Relaxed structures: P63/mmc Ti(10-11) on I-4 ZnGa2Se4(100)

8 cells of Ti(10-11) on 2 of ZnGa2Se4(100), with [2-1-1-3] along [010]; the film is strained by +1.5% and −4.3% in the plane and +1.7% along its normal. The learned potential PET-MAD placed the film on the substrate, for up to three pairs of terminations. DFT then relaxed up to 6 Å on each side of the interface, with the rest of the substrate held and the rest of the film rigid, and the same atoms of each slab alone.

The interface (Ga28Se56Ti96Zn14), relaxed in r2SCAN+rVV10:
194
Lattice="5.5327 0 0 0 21.7525 0 0 0 46.08" pbc="T T F"
Se 1.448 1.269 7.045
Se 1.448 12.146 7.045
Se 4.108 4.161 7.147
Se 4.108 15.038 7.147
Ga 2.735 2.649 8.394
Ga 2.735 13.525 8.394
Zn 0.331 0.429 8.883
Zn 0.331 11.305 8.883
Ga 5.198 5.013 8.973
Ga 5.198 15.889 8.973
Se 4.11 6.917 9.913
Se 4.11 17.793 9.913
Se 1.465 9.426 9.958
Se 1.465 20.302 9.958
Se 4.124 1.496 10.114
Se 1.405 3.945 10.103
Se 4.124 12.372 10.114
Se 1.405 14.821 10.103
Zn 2.758 5.484 11.425
Ga 0.014 8.172 11.427
Ga 2.786 10.86 11.409
Zn 2.758 16.36 11.425
Ga 0.014 19.049 11.427
Ga 2.786 21.737 11.409
Se 1.337 1.426 12.725
Se 1.337 12.303 12.725
Se 4.229 4.01 12.752
Se 4.229 14.886 12.752
Se 1.437 6.887 12.898
Se 4.061 9.427 12.863
Se 1.437 17.764 12.898
Se 4.061 20.303 12.863
Zn 0 0 14.193
Ga 2.766 2.719 14.193
Ga 0 5.438 14.193
Zn 0 10.876 14.193
Ga 2.766 13.595 14.193
Ga 0 16.314 14.193
Se 4.096 6.887 15.487
Se 1.472 9.427 15.522
Se 4.096 17.764 15.487
Se 1.472 20.303 15.522
Se 1.295 3.989 15.63
Se 1.295 14.865 15.63
Se 4.204 1.449 15.664
Se 4.204 12.325 15.664
Ga 2.766 0 16.959
Zn 2.766 5.438 16.959
Ga 0 8.157 16.959
Ga 2.766 10.876 16.959
Zn 2.766 16.314 16.959
Ga 0 19.034 16.959
Se 1.329 1.449 18.254
Se 4.238 3.989 18.288
Se 1.329 12.325 18.254
Se 4.238 14.865 18.288
Se 1.437 6.887 18.43
Se 4.061 9.427 18.396
Se 1.437 17.764 18.43
Se 4.061 20.303 18.396
Zn 0 0 19.725
Ga 2.766 2.719 19.725
Ga 0 5.438 19.725
Zn 0 10.876 19.725
Ga 2.766 13.595 19.725
Ga 0 16.314 19.725
Se 4.093 6.971 20.934
Se 4.086 17.811 20.929
Se 1.468 9.386 21.009
Se 1.484 20.312 21.044
Se 4.214 1.458 21.223
Se 1.323 4.015 21.171
Se 4.19 12.294 21.222
Se 1.31 14.875 21.16
Zn 2.727 5.598 22.445
Ga 0.026 18.98 22.444
Ga 0.007 8.135 22.469
Ga 2.754 10.794 22.469
Zn 2.694 16.458 22.459
Ga 2.807 21.715 22.498
Se 4.463 4.345 23.612
Se 4.401 15.091 23.569
Se 1.238 12.01 23.852
Se 4.024 20.137 23.863
Se 1.37 6.979 24.02
Se 4.178 9.441 24.009
Se 1.415 1.183 24.058
Se 1.264 17.724 24.056
Ga 2.937 2.892 24.645
Ga 2.856 13.596 24.558
Ga 4.962 6.043 25.472
Ga 4.792 16.67 25.467
Zn 0.82 10.001 25.613
Zn 5.503 20.462 25.784
Se 4.436 1.618 26.132
Se 1.924 4.479 26.187
Se 4.227 12.443 26.222
Se 1.948 15.094 26.252
Ti 3.636 8.591 26.64
Ti 2.04 0.575 26.764
Ti 3.598 6.051 27.709
Ti 0.843 17.05 27.684
Ti 0.1 14.15 27.757
Ti 1.54 19.917 27.837
Ti 2.955 2.972 27.945
Ti 0.964 8.4 27.85
Ti 2.188 10.888 27.882
Ti 3.672 16.285 27.941
Ti 4.309 18.994 27.939
Ti 0.219 2.863 27.961
Ti 4.939 10.839 28.001
Ti 0.703 5.568 28.065
Ti 2.914 13.601 28.121
Ti 4.763 21.749 28.073
Ti 1.326 1.022 29.648
Ti 3.259 9.192 29.593
Ti 4.376 4.548 29.885
Ti 5.104 7.245 29.904
Ti 0.903 12.647 29.895
Ti 2.364 18.072 29.851
Ti 1.662 15.384 29.952
Ti 3.099 20.705 29.987
Ti 4.11 1.825 30.062
Ti 2.265 6.667 30.053
Ti 0.624 9.964 30.101
Ti 1.544 3.805 30.155
Ti 3.639 11.884 30.202
Ti 4.405 14.7 30.208
Ti 5.078 17.41 30.153
Ti 0.266 20.116 30.182
Ti 4.71 0.138 32.129
Ti 0.564 5.581 32.136
Ti 5.439 2.801 32.218
Ti 1.262 8.293 32.18
Ti 1.951 10.95 32.246
Ti 2.598 13.7 32.161
Ti 3.284 16.425 32.194
Ti 4.01 19.156 32.202
Ti 2.591 2.119 32.442
Ti 3.283 4.838 32.442
Ti 3.975 7.558 32.442
Ti 4.666 10.277 32.442
Ti 5.358 12.996 32.442
Ti 0.517 15.715 32.442
Ti 1.208 18.434 32.442
Ti 1.9 21.153 32.442
Ti 0.702 1.173 34.427
Ti 1.393 3.892 34.427
Ti 2.085 6.611 34.427
Ti 2.776 9.33 34.427
Ti 3.468 12.049 34.427
Ti 4.16 14.768 34.427
Ti 4.851 17.487 34.427
Ti 0.01 20.206 34.427
Ti 3.451 0.446 34.664
Ti 4.143 3.165 34.664
Ti 4.835 5.884 34.664
Ti 5.526 8.603 34.664
Ti 0.685 11.322 34.664
Ti 1.377 14.041 34.664
Ti 2.068 16.76 34.664
Ti 2.76 19.479 34.664
Ti 2.31 2.202 36.7
Ti 3.001 4.921 36.7
Ti 3.693 7.64 36.7
Ti 4.384 10.359 36.7
Ti 5.076 13.078 36.7
Ti 0.235 15.797 36.7
Ti 0.926 18.516 36.7
Ti 1.618 21.235 36.7
Ti 5.046 1.48 36.998
Ti 0.205 4.199 36.998
Ti 0.896 6.918 36.998
Ti 1.588 9.637 36.998
Ti 2.279 12.356 36.998
Ti 2.971 15.075 36.998
Ti 3.663 17.794 36.998
Ti 4.354 20.514 36.998
Ti 3.159 0.535 38.813
Ti 3.851 3.255 38.813
Ti 4.543 5.974 38.813
Ti 5.234 8.693 38.813
Ti 0.393 11.412 38.813
Ti 1.085 14.131 38.813
Ti 1.776 16.85 38.813
Ti 2.468 19.569 38.813
Ti 1.037 2.539 39.059
Ti 1.729 5.258 39.059
Ti 2.42 7.977 39.059
Ti 3.112 10.697 39.059
Ti 3.803 13.415 39.059
Ti 4.495 16.135 39.059
Ti 5.186 18.854 39.059
Ti 0.345 21.573 39.059

The strained slab of P63/mmc Ti(10-11) alone (Ti96), relaxed in r2SCAN+rVV10:
96
Lattice="5.5327 0 0 0 21.7525 0 0 0 25.6" pbc="T T F"
Ti 2.332 0.755 7.136
Ti 3.013 3.473 7.144
Ti 3.71 6.193 7.141
Ti 4.4 8.912 7.141
Ti 5.091 11.63 7.141
Ti 0.253 14.35 7.14
Ti 0.939 17.069 7.143
Ti 1.634 19.786 7.141
Ti 5.09 0.023 7.407
Ti 0.241 2.744 7.386
Ti 0.936 5.462 7.395
Ti 1.627 8.181 7.393
Ti 2.318 10.901 7.392
Ti 3.012 13.619 7.398
Ti 3.701 16.338 7.39
Ti 4.392 19.058 7.389
Ti 3.846 1.813 9.258
Ti 4.537 4.53 9.256
Ti 5.228 7.25 9.257
Ti 0.387 9.968 9.256
Ti 1.078 12.687 9.256
Ti 1.771 15.407 9.257
Ti 2.462 18.125 9.256
Ti 3.151 20.844 9.255
Ti 1.031 1.096 9.499
Ti 1.719 3.811 9.499
Ti 2.412 6.531 9.499
Ti 3.104 9.25 9.498
Ti 3.794 11.968 9.5
Ti 4.487 14.689 9.499
Ti 5.177 17.407 9.499
Ti 0.337 20.122 9.501
Ti 4.748 0.126 11.547
Ti 2.672 13.721 11.55
Ti 5.439 2.845 11.551
Ti 0.597 5.564 11.551
Ti 1.29 8.283 11.55
Ti 1.98 11.002 11.55
Ti 3.363 16.44 11.551
Ti 4.054 19.159 11.551
Ti 2.65 2.122 11.808
Ti 3.342 4.841 11.808
Ti 4.034 7.56 11.808
Ti 4.725 10.279 11.808
Ti 5.417 12.998 11.808
Ti 0.576 15.717 11.808
Ti 1.267 18.436 11.808
Ti 1.959 21.155 11.808
Ti 0.76 1.175 13.793
Ti 1.452 3.894 13.793
Ti 2.143 6.613 13.793
Ti 2.835 9.332 13.793
Ti 3.527 12.051 13.793
Ti 4.218 14.77 13.793
Ti 4.91 17.489 13.793
Ti 0.069 20.209 13.793
Ti 3.51 0.448 14.03
Ti 4.202 3.167 14.03
Ti 4.893 5.886 14.03
Ti 0.052 8.605 14.03
Ti 0.744 11.324 14.03
Ti 1.435 14.043 14.03
Ti 2.127 16.762 14.03
Ti 2.818 19.482 14.03
Ti 2.369 2.204 16.066
Ti 3.06 4.923 16.066
Ti 3.752 7.643 16.066
Ti 4.443 10.362 16.066
Ti 5.135 13.081 16.066
Ti 0.294 15.8 16.066
Ti 0.985 18.519 16.066
Ti 1.677 21.238 16.066
Ti 5.104 1.482 16.364
Ti 0.263 4.202 16.364
Ti 0.955 6.921 16.364
Ti 1.647 9.64 16.364
Ti 2.338 12.359 16.364
Ti 3.03 15.078 16.364
Ti 3.721 17.797 16.364
Ti 4.413 20.516 16.364
Ti 3.218 0.538 18.179
Ti 3.91 3.257 18.179
Ti 4.601 5.976 18.179
Ti 5.293 8.695 18.179
Ti 0.452 11.414 18.179
Ti 1.143 14.133 18.179
Ti 1.835 16.852 18.179
Ti 2.527 19.571 18.179
Ti 1.096 2.542 18.425
Ti 1.787 5.261 18.425
Ti 2.479 7.98 18.425
Ti 3.171 10.699 18.425
Ti 3.862 13.418 18.425
Ti 4.554 16.137 18.425
Ti 5.245 18.856 18.425
Ti 0.404 21.575 18.425
